Relaxed structures: Fd-3m C(110) on P3221 SiO2(10-10)

6 cells of C(110) on 2 of SiO2(10-10), with [1-10] along [1-210]; the film is strained by +0.8% and −3.2% in the plane and +0.1% along its normal. The learned potential PET-MAD placed the film on the substrate, for up to three pairs of terminations. DFT then relaxed up to 6 Å on each side of the interface, with the rest of the substrate held and the rest of the film rigid, and the same atoms of each slab alone.

The interface (C132H12O60Si30), relaxed in r2SCAN+rVV10:
234
Lattice="4.874 0 0 0 10.7655 0 0 0 50.4" pbc="T T F"
O 4.473 4.505 7.319
O 4.473 9.888 7.319
Si 4.843 3.753 8.57
Si 4.843 9.136 8.57
O 4.135 2.419 9.112
O 4.135 7.802 9.112
O 1.075 4.196 9.666
O 1.075 9.578 9.666
O 2.128 1.178 10.256
O 2.128 6.56 10.256
Si 3.595 1.794 10.502
Si 3.595 7.177 10.502
Si 1.16 5.38 10.777
Si 1.16 10.763 10.777
O 4.555 0.599 11.008
O 4.555 5.982 11.008
O 3.562 2.972 11.604
O 3.562 8.355 11.604
O 1.696 4.76 12.161
O 1.696 10.143 12.161
Si 2.619 3.579 12.764
Si 2.619 8.961 12.764
O 1.676 2.396 13.328
O 1.676 7.778 13.328
O 3.544 4.193 13.929
O 3.544 9.575 13.929
O 4.529 1.19 14.497
O 4.529 6.573 14.497
Si 1.132 1.794 14.723
Si 1.132 7.177 14.723
Si 3.569 0 15.023
Si 3.569 5.383 15.023
O 2.092 0.604 15.249
O 2.092 5.987 15.249
O 1.107 2.984 15.817
O 1.107 8.367 15.817
O 4.112 4.779 16.415
O 4.112 10.161 16.415
Si 0.173 3.588 16.984
Si 0.173 8.971 16.984
O 4.112 2.398 17.552
O 4.112 7.781 17.552
O 1.107 4.193 18.15
O 1.107 9.575 18.15
O 2.092 1.19 18.718
O 2.092 6.573 18.718
Si 3.569 1.794 18.944
Si 3.569 7.177 18.944
Si 1.132 0 19.244
Si 1.132 5.383 19.244
O 4.529 0.604 19.47
O 4.529 5.987 19.47
O 3.544 2.984 20.038
O 3.544 8.367 20.038
O 1.675 4.779 20.636
O 1.675 10.161 20.636
Si 2.61 3.588 21.205
Si 2.61 8.971 21.205
O 1.675 2.398 21.773
O 1.675 7.781 21.773
O 3.544 4.193 22.371
O 3.544 9.575 22.371
O 4.529 1.19 22.939
O 4.529 6.573 22.939
Si 1.132 1.794 23.165
Si 1.132 7.177 23.165
Si 3.575 0.006 23.469
Si 3.576 5.383 23.451
O 2.087 0.588 23.675
O 2.105 5.997 23.694
O 1.157 2.97 24.275
O 0.992 8.287 24.337
O 4.157 4.753 24.805
O 4.183 10.24 24.863
Si 0.154 3.538 25.398
Si 0.045 8.939 25.478
O 4.04 2.339 25.85
O 3.689 7.982 25.945
O 0.985 4.074 26.69
O 1.042 9.365 26.698
O 1.502 6.581 27.027
O 2.311 0.906 27.106
O 3.929 5.82 27.25
Si 3.017 7.146 27.157
Si 3.699 1.716 27.294
Si 0.557 5.356 27.59
O 4.739 0.572 27.781
Si 1.297 10.583 27.751
O 3.948 3.032 28.313
O 3.028 8.083 28.468
C 4.061 2.507 29.639
C 0.461 5.383 29.562
C 2.881 8.873 29.605
C 1.643 9.783 29.552
C 1.649 2.446 29.744
C 0.419 8.968 29.712
C 2.848 1.705 29.794
C 0.454 1.772 29.818
C 2.882 5.401 29.757
C 1.69 6.113 29.827
C 4.089 6.095 29.837
C 4.11 9.667 29.774
C 1.648 3.514 30.808
C 4.086 3.492 30.836
C 2.871 4.343 30.823
C 0.431 4.373 30.822
C 0.436 7.972 30.847
C 0.437 0.75 30.865
C 2.874 0.757 30.892
C 1.652 7.121 30.873
C 4.093 7.121 30.871
C 2.858 7.987 30.881
C 1.668 10.648 30.856
C 4.086 10.672 30.863
C 0.438 1.685 32.143
C 2.868 1.687 32.147
C 1.65 2.587 32.13
C 4.092 2.586 32.124
C 0.431 5.278 32.114
C 2.869 5.275 32.134
C 1.651 6.173 32.142
C 4.086 6.176 32.144
C 0.435 8.873 32.138
C 2.873 8.869 32.136
C 1.654 9.76 32.126
C 4.094 9.757 32.145
C 0.435 0.792 33.39
C 2.872 0.792 33.39
C 1.654 3.482 33.39
C 4.091 3.482 33.39
C 0.435 4.38 33.39
C 2.872 4.38 33.39
C 1.654 7.071 33.39
C 4.091 7.071 33.39
C 0.435 7.969 33.39
C 2.872 7.969 33.39
C 1.654 10.659 33.39
C 4.091 10.659 33.39
C 0.435 1.688 34.65
C 2.872 1.688 34.65
C 1.654 2.586 34.65
C 4.091 2.586 34.65
C 0.435 5.276 34.65
C 2.872 5.276 34.65
C 1.654 6.175 34.65
C 4.091 6.175 34.65
C 0.435 8.865 34.65
C 2.872 8.865 34.65
C 1.654 9.763 34.65
C 4.091 9.763 34.65
C 0.435 0.792 35.909
C 2.872 0.792 35.909
C 1.654 3.482 35.909
C 4.091 3.482 35.909
C 0.435 4.38 35.909
C 2.872 4.38 35.909
C 1.654 7.071 35.909
C 4.091 7.071 35.909
C 0.435 7.969 35.909
C 2.872 7.969 35.909
C 1.654 10.659 35.909
C 4.091 10.659 35.909
C 0.435 1.688 37.168
C 2.872 1.688 37.168
C 1.654 2.586 37.168
C 4.091 2.586 37.168
C 0.435 5.276 37.168
C 2.872 5.276 37.168
C 1.654 6.175 37.168
C 4.091 6.175 37.168
C 0.435 8.865 37.168
C 2.872 8.865 37.168
C 1.654 9.763 37.168
C 4.091 9.763 37.168
C 0.435 0.792 38.428
C 2.872 0.792 38.428
C 1.654 3.482 38.428
C 4.091 3.482 38.428
C 0.435 4.38 38.428
C 2.872 4.38 38.428
C 1.654 7.071 38.428
C 4.091 7.071 38.428
C 0.435 7.969 38.428
C 2.872 7.969 38.428
C 1.654 10.659 38.428
C 4.091 10.659 38.428
C 0.435 1.687 39.681
C 2.872 1.687 39.681
C 1.653 2.587 39.681
C 4.09 2.587 39.681
C 0.435 5.276 39.681
C 2.872 5.276 39.681
C 1.653 6.175 39.681
C 4.09 6.175 39.681
C 0.435 8.864 39.681
C 2.872 8.864 39.681
C 1.653 9.764 39.681
C 4.09 9.764 39.681
C 0.435 0.789 40.937
C 2.872 0.789 40.937
C 1.654 3.485 40.937
C 4.091 3.485 40.937
C 0.435 4.378 40.937
C 2.872 4.378 40.937
C 1.654 7.073 40.937
C 4.091 7.073 40.937
C 0.435 7.966 40.937
C 2.872 7.966 40.937
C 1.654 10.662 40.937
C 4.091 10.662 40.937
C 0.435 1.705 42.164
C 2.872 1.705 42.164
C 1.653 2.57 42.164
C 4.09 2.57 42.164
C 0.435 5.294 42.164
C 2.872 5.294 42.164
C 1.653 6.158 42.164
C 4.09 6.158 42.164
C 0.435 8.882 42.164
C 2.872 8.882 42.164
C 1.653 9.747 42.164
C 4.09 9.747 42.164
H 0.436 1.109 43.078
H 2.873 1.109 43.078
H 1.655 3.165 43.078
H 4.092 3.165 43.078
H 0.436 4.697 43.078
H 2.873 4.697 43.078
H 1.655 6.753 43.078
H 4.092 6.753 43.078
H 0.436 8.286 43.078
H 2.873 8.286 43.078
H 1.655 10.342 43.078
H 4.092 10.342 43.078

The strained slab of Fd-3m C(110) alone (C132H12), relaxed in r2SCAN+rVV10:
144
Lattice="4.874 0 0 0 10.7655 0 0 0 26.88" pbc="T T F"
C 0.432 1.789 6.797
C 2.871 1.787 6.797
C 1.652 2.48 6.796
C 4.088 2.484 6.797
C 0.432 5.377 6.798
C 2.869 5.375 6.798
C 1.651 6.071 6.797
C 4.087 6.071 6.798
C 0.432 8.965 6.797
C 2.87 8.963 6.797
C 1.651 9.658 6.797
C 4.087 9.66 6.796
C 4.089 10.693 7.85
C 0.434 0.755 7.85
C 2.869 0.754 7.851
C 1.651 3.513 7.85
C 4.089 3.515 7.853
C 0.434 4.343 7.851
C 2.869 4.342 7.851
C 1.65 7.102 7.852
C 4.087 7.104 7.851
C 0.432 7.932 7.851
C 2.868 7.932 7.852
C 1.651 10.691 7.851
C 0.433 1.688 9.142
C 2.87 1.688 9.143
C 1.651 2.582 9.143
C 4.088 2.581 9.143
C 0.429 5.276 9.142
C 2.868 5.276 9.142
C 1.649 6.169 9.143
C 4.085 6.171 9.142
C 0.431 8.865 9.143
C 2.869 8.866 9.143
C 1.65 9.758 9.143
C 4.087 9.76 9.142
C 0.431 0.789 10.396
C 2.868 0.789 10.396
C 1.65 3.48 10.395
C 4.087 3.48 10.395
C 0.431 4.378 10.396
C 2.868 4.378 10.396
C 1.65 7.068 10.395
C 4.087 7.068 10.395
C 0.431 7.966 10.396
C 2.868 7.966 10.396
C 1.65 10.657 10.395
C 4.087 10.657 10.395
C 0.431 1.685 11.655
C 2.868 1.685 11.655
C 1.65 2.584 11.655
C 4.087 2.584 11.655
C 0.431 5.274 11.655
C 2.868 5.274 11.655
C 1.65 6.172 11.655
C 4.087 6.172 11.655
C 0.431 8.863 11.655
C 2.868 8.863 11.655
C 1.65 9.761 11.655
C 4.087 9.761 11.655
C 0.431 0.789 12.914
C 2.868 0.789 12.914
C 1.65 3.48 12.914
C 4.087 3.48 12.914
C 0.431 4.378 12.914
C 2.868 4.378 12.914
C 1.65 7.068 12.914
C 4.087 7.068 12.914
C 0.431 7.966 12.914
C 2.868 7.966 12.914
C 1.65 10.657 12.914
C 4.087 10.657 12.914
C 0.431 1.685 14.173
C 2.868 1.685 14.173
C 1.65 2.584 14.174
C 4.087 2.584 14.174
C 0.431 5.274 14.173
C 2.868 5.274 14.173
C 1.65 6.172 14.174
C 4.087 6.172 14.174
C 0.431 8.863 14.173
C 2.868 8.863 14.173
C 1.65 9.761 14.174
C 4.087 9.761 14.174
C 0.431 0.789 15.433
C 2.868 0.789 15.433
C 1.65 3.48 15.433
C 4.087 3.48 15.433
C 0.431 4.378 15.433
C 2.868 4.378 15.433
C 1.65 7.068 15.433
C 4.087 7.068 15.433
C 0.431 7.966 15.433
C 2.868 7.966 15.433
C 1.65 10.657 15.433
C 4.087 10.657 15.433
C 0.431 1.685 16.686
C 2.868 1.685 16.686
C 1.65 2.584 16.687
C 4.087 2.584 16.687
C 0.431 5.274 16.686
C 2.868 5.274 16.686
C 1.65 6.173 16.687
C 4.087 6.173 16.687
C 0.431 8.862 16.686
C 2.868 8.862 16.686
C 1.65 9.761 16.687
C 4.087 9.761 16.687
C 0.431 0.787 17.942
C 2.868 0.787 17.942
C 1.65 3.482 17.942
C 4.087 3.482 17.942
C 0.431 4.375 17.942
C 2.868 4.375 17.942
C 1.65 7.071 17.942
C 4.087 7.071 17.942
C 0.431 7.964 17.942
C 2.868 7.964 17.942
C 1.65 10.659 17.942
C 4.087 10.659 17.942
C 0.431 1.703 19.169
C 2.868 1.703 19.169
C 1.65 2.567 19.169
C 4.087 2.567 19.169
C 0.431 5.291 19.169
C 2.868 5.291 19.169
C 1.65 6.156 19.169
C 4.087 6.156 19.169
C 0.431 8.88 19.169
C 2.868 8.88 19.169
C 1.65 9.744 19.169
C 4.087 9.744 19.169
H 0.432 1.107 20.083
H 2.869 1.107 20.083
H 1.651 3.163 20.084
H 4.088 3.163 20.084
H 0.432 4.695 20.083
H 2.869 4.695 20.083
H 1.651 6.751 20.084
H 4.088 6.751 20.084
H 0.432 8.284 20.083
H 2.869 8.284 20.083
H 1.651 10.34 20.084
H 4.088 10.34 20.084

The interface (C132H12O60Si30), relaxed in r2SCAN+rVV10:
234
Lattice="4.874 0 0 0 10.7655 0 0 0 50.4" pbc="T T F"
O 0.984 3.945 7.601
O 0.984 9.328 7.601
O 2.753 0.761 7.839
O 2.753 6.143 7.839
Si 1.468 5.165 8.39
Si 1.468 10.547 8.39
Si 3.839 1.584 8.608
Si 3.839 6.967 8.608
O 0.406 1.032 8.697
O 0.406 6.415 8.697
O 3.558 2.802 9.552
O 3.558 8.185 9.552
O 1.97 4.863 9.954
O 1.97 10.246 9.954
Si 2.636 3.586 10.65
Si 2.636 8.969 10.65
O 1.626 2.47 11.225
O 1.626 7.852 11.225
O 3.572 4.16 11.836
O 3.572 9.543 11.836
O 4.532 1.18 12.359
O 4.532 6.563 12.359
Si 1.129 1.802 12.604
Si 1.129 7.185 12.604
Si 3.569 0 12.905
Si 3.569 5.383 12.905
O 2.092 0.604 13.131
O 2.092 5.987 13.131
O 1.107 2.984 13.699
O 1.107 8.367 13.699
O 4.112 4.779 14.297
O 4.112 10.161 14.297
Si 0.173 3.588 14.866
Si 0.173 8.971 14.866
O 4.112 2.398 15.434
O 4.112 7.781 15.434
O 1.107 4.193 16.032
O 1.107 9.575 16.032
O 2.092 1.19 16.6
O 2.092 6.573 16.6
Si 3.569 1.794 16.826
Si 3.569 7.177 16.826
Si 1.132 0 17.126
Si 1.132 5.383 17.126
O 4.529 0.604 17.352
O 4.529 5.987 17.352
O 3.544 2.984 17.92
O 3.544 8.367 17.92
O 1.675 4.779 18.518
O 1.675 10.161 18.518
Si 2.61 3.588 19.087
Si 2.61 8.971 19.087
O 1.675 2.398 19.655
O 1.675 7.781 19.655
O 3.544 4.193 20.253
O 3.544 9.575 20.253
O 4.529 1.19 20.821
O 4.529 6.573 20.821
Si 1.132 1.794 21.047
Si 1.132 7.177 21.047
Si 3.569 0 21.347
Si 3.569 5.383 21.347
O 2.092 0.604 21.573
O 2.092 5.987 21.573
O 1.107 2.984 22.141
O 1.107 8.367 22.141
O 4.097 4.75 22.732
O 4.136 10.2 22.744
Si 0.281 3.687 23.337
Si 0.215 9.025 23.306
O 4.149 7.825 23.851
O 1.374 4.491 24.206
O 4.366 2.624 24.272
O 1.168 9.647 24.449
O 2.391 1.113 25.135
O 2.182 6.77 25.274
Si 3.728 7.232 25.282
Si 1.257 5.458 25.488
Si 3.78 1.834 25.555
Si 1.357 10.737 25.629
O 4.604 5.946 25.673
O 4.821 0.671 26
O 3.988 8.44 26.349
O 3.475 2.848 26.789
O 1.617 4.603 26.778
O 1.961 9.982 26.941
Si 2.984 8.877 27.532
Si 2.269 3.461 27.695
O 1.129 2.361 28.107
O 2.317 7.431 28.1
C 1.127 1.655 29.333
C 2.39 4.415 29.342
C 3.547 1.569 29.415
C 2.303 7.992 29.431
C 3.524 8.894 29.374
C 2.35 0.859 29.503
C 4.758 0.875 29.481
C 4.81 4.509 29.469
C 1.15 5.181 29.524
C 3.602 5.196 29.519
C 4.77 8.105 29.484
C 1.07 8.799 29.52
C 4.791 3.447 30.549
C 1.134 2.6 30.597
C 3.568 2.613 30.553
C 2.353 3.48 30.602
C 1.144 6.208 30.579
C 3.568 6.209 30.581
C 2.355 7.073 30.61
C 4.785 7.06 30.565
C 1.11 9.808 30.6
C 3.544 9.796 30.593
C 2.325 10.659 30.602
C 4.775 10.664 30.591
C 2.343 0.802 31.877
C 4.779 0.802 31.874
C 1.127 1.698 31.861
C 3.563 1.693 31.857
C 2.348 4.385 31.862
C 4.785 4.383 31.861
C 1.127 5.279 31.867
C 3.569 5.279 31.868
C 2.344 7.979 31.867
C 4.782 7.979 31.864
C 1.12 8.872 31.87
C 3.563 8.879 31.856
C 1.127 2.591 33.12
C 3.564 2.591 33.12
C 2.345 3.49 33.121
C 4.782 3.49 33.121
C 1.127 6.18 33.12
C 3.564 6.18 33.12
C 2.345 7.078 33.121
C 4.782 7.078 33.121
C 1.127 9.768 33.12
C 3.564 9.768 33.12
C 2.345 10.667 33.121
C 4.782 10.667 33.121
C 2.345 0.797 34.38
C 4.782 0.797 34.38
C 1.127 1.695 34.38
C 3.564 1.695 34.38
C 2.345 4.386 34.38
C 4.782 4.386 34.38
C 1.127 5.284 34.38
C 3.564 5.284 34.38
C 2.345 7.974 34.38
C 4.782 7.974 34.38
C 1.127 8.872 34.38
C 3.564 8.872 34.38
C 1.127 2.591 35.639
C 3.564 2.591 35.639
C 2.345 3.49 35.639
C 4.782 3.49 35.639
C 1.127 6.18 35.639
C 3.564 6.18 35.639
C 2.345 7.078 35.639
C 4.782 7.078 35.639
C 1.127 9.768 35.639
C 3.564 9.768 35.639
C 2.345 10.667 35.639
C 4.782 10.667 35.639
C 2.345 0.797 36.898
C 4.782 0.797 36.898
C 1.127 1.695 36.899
C 3.564 1.695 36.899
C 2.345 4.386 36.898
C 4.782 4.386 36.898
C 1.127 5.284 36.899
C 3.564 5.284 36.899
C 2.345 7.974 36.898
C 4.782 7.974 36.898
C 1.127 8.872 36.899
C 3.564 8.872 36.899
C 1.127 2.591 38.158
C 3.564 2.591 38.158
C 2.345 3.49 38.158
C 4.782 3.49 38.158
C 1.127 6.18 38.158
C 3.564 6.18 38.158
C 2.345 7.078 38.158
C 4.782 7.078 38.158
C 1.127 9.768 38.158
C 3.564 9.768 38.158
C 2.345 10.667 38.158
C 4.782 10.667 38.158
C 2.345 0.797 39.411
C 4.782 0.797 39.411
C 1.127 1.696 39.412
C 3.564 1.696 39.412
C 2.345 4.385 39.411
C 4.782 4.385 39.411
C 1.127 5.284 39.412
C 3.564 5.284 39.412
C 2.345 7.974 39.411
C 4.782 7.974 39.411
C 1.127 8.873 39.412
C 3.564 8.873 39.412
C 1.127 2.594 40.668
C 3.564 2.594 40.668
C 2.345 3.487 40.667
C 4.782 3.487 40.667
C 1.127 6.183 40.668
C 3.564 6.183 40.668
C 2.345 7.075 40.667
C 4.782 7.075 40.667
C 1.127 9.771 40.668
C 3.564 9.771 40.668
C 2.345 10.664 40.667
C 4.782 10.664 40.667
C 2.345 0.814 41.894
C 4.782 0.814 41.894
C 1.127 1.679 41.894
C 3.564 1.679 41.894
C 2.345 4.403 41.894
C 4.782 4.403 41.894
C 1.127 5.267 41.894
C 3.564 5.267 41.894
C 2.345 7.991 41.894
C 4.782 7.991 41.894
C 1.127 8.856 41.894
C 3.564 8.856 41.894
H 2.346 0.218 42.808
H 4.783 0.218 42.808
H 1.128 2.274 42.809
H 3.565 2.274 42.809
H 2.346 3.807 42.808
H 4.783 3.807 42.808
H 1.128 5.863 42.809
H 3.565 5.863 42.809
H 2.346 7.395 42.808
H 4.783 7.395 42.808
H 1.128 9.451 42.809
H 3.565 9.451 42.809
